Relaxed surfaces of CeCoC2 (Amm2)

Miller indices refer to the conventional cell with roughly a = 3.8 Å, b = 4.5 Å, c = 6.0 Å. A slab's termination, or an adsorbate's site, needn't be the most stable one. Unless it was free, the lattice is the bulk crystal's, which may come from another functional.

A (111) slab (12 C, 6 Ce and 6 Co atoms), relaxed in RPBE with the first 14 atoms held:
24
Lattice="5.9275 0 0 2.3864 6.6813 0 0 0 22.0219" pbc="T T F"
Co 1.123 2.622 6.906
Ce 4.126 3.324 6.878
Co 5.28 5.962 6.906
Ce 8.283 6.665 6.878
C 2.35 1.159 6.994
C 6.507 4.5 6.994
C 3.577 0.937 7.658
C 1.807 4.278 7.658
Co 4.734 1.477 9.157
Co 2.964 4.818 9.157
Ce 1.771 2.078 9.448
Ce 5.928 5.419 9.448
C 4.192 3.339 9.563
C 2.422 6.68 9.563
C 5.212 2.922 10.42
C 3.441 6.263 10.42
Co 2.341 0.197 11.736
Co 6.498 3.538 11.736
Ce 5.309 0.872 12.086
C 1.828 2.134 12.139
Ce 3.539 4.212 12.086
C 5.985 5.474 12.139
C 3.064 1.789 12.558
C 7.221 5.13 12.558

A (111) slab with N added as an adsorbate (12 C, 6 Ce, 6 Co and 1 N atoms), relaxed in RPBE with the first 10 atoms held:
25
Lattice="5.9275 0 0 2.3864 6.6813 0 0 0 22.0219" pbc="T T F"
C 3.096 1.801 6.97
C 7.253 5.142 6.97
C 1.862 2.148 7.392
C 6.019 5.489 7.392
Ce 5.343 0.881 7.454
Ce 3.572 4.221 7.454
Co 2.375 0.213 7.802
Co 6.532 3.553 7.802
C 5.276 2.952 9.157
C 3.506 6.293 9.157
C 0.092 0.06 9.984
C 4.259 3.383 10
Ce 6.068 5.4 9.996
Ce 1.893 2.024 10.142
Co 4.844 1.537 10.455
Co 3.148 4.882 10.514
C 1.875 4.313 11.855
C 3.774 1.056 12.097
Co 5.286 5.986 12.147
C 6.57 4.586 12.467
Ce 5.938 0.039 12.737
C 2.436 1.197 12.655
Co 1.12 2.762 12.72
Ce 4.212 3.323 12.741
N 1.755 1.368 13.814

A (111) slab with N added as an adsorbate (12 C, 6 Ce, 6 Co and 1 N atoms), relaxed in RPBE with the first 10 atoms held:
25
Lattice="5.9275 0 0 2.3864 6.6813 0 0 0 22.0219" pbc="T T F"
C 3.096 1.801 6.97
C 7.253 5.142 6.97
C 1.862 2.148 7.392
C 6.019 5.489 7.392
Ce 5.343 0.881 7.454
Ce 3.572 4.221 7.454
Co 2.375 0.213 7.802
Co 6.532 3.553 7.802
C 5.276 2.952 9.157
C 3.506 6.293 9.157
C 0.081 0.029 9.979
C 4.239 3.359 9.989
Ce 1.808 2.126 10.11
Ce 5.994 5.414 10.066
Co 4.779 1.48 10.386
Co 3.081 4.845 10.466
C 3.529 0.947 11.719
C 1.843 4.231 11.845
C 2.41 1.196 12.49
C 6.584 4.516 12.516
Co 5.377 5.971 12.527
Ce 5.929 0.052 12.828
Co 1.211 2.659 12.806
Ce 4.232 3.233 12.838
N 5.634 1.919 13.741

A (111) slab (12 C, 6 Ce and 6 Co atoms), relaxed in RPBE with the first 10 atoms held:
24
Lattice="5.9275 0 0 2.3864 6.6813 0 0 0 22.0219" pbc="T T F"
C 3.096 1.801 6.97
C 7.253 5.142 6.97
C 1.862 2.148 7.392
C 6.019 5.489 7.392
Ce 5.343 0.881 7.454
Ce 3.572 4.221 7.454
Co 2.375 0.213 7.802
Co 6.532 3.553 7.802
C 5.276 2.952 9.157
C 3.506 6.293 9.157
C 0.091 0.045 9.994
C 4.248 3.386 9.994
Ce 1.869 2.07 10.068
Ce 6.026 5.41 10.068
Co 4.838 1.527 10.456
Co 3.067 4.868 10.456
C 3.629 0.952 11.893
C 1.858 4.293 11.893
C 2.394 1.174 12.536
C 6.55 4.513 12.536
Co 1.145 2.626 12.596
Co 5.302 5.967 12.594
Ce 0.016 0.006 12.689
Ce 4.172 3.346 12.689
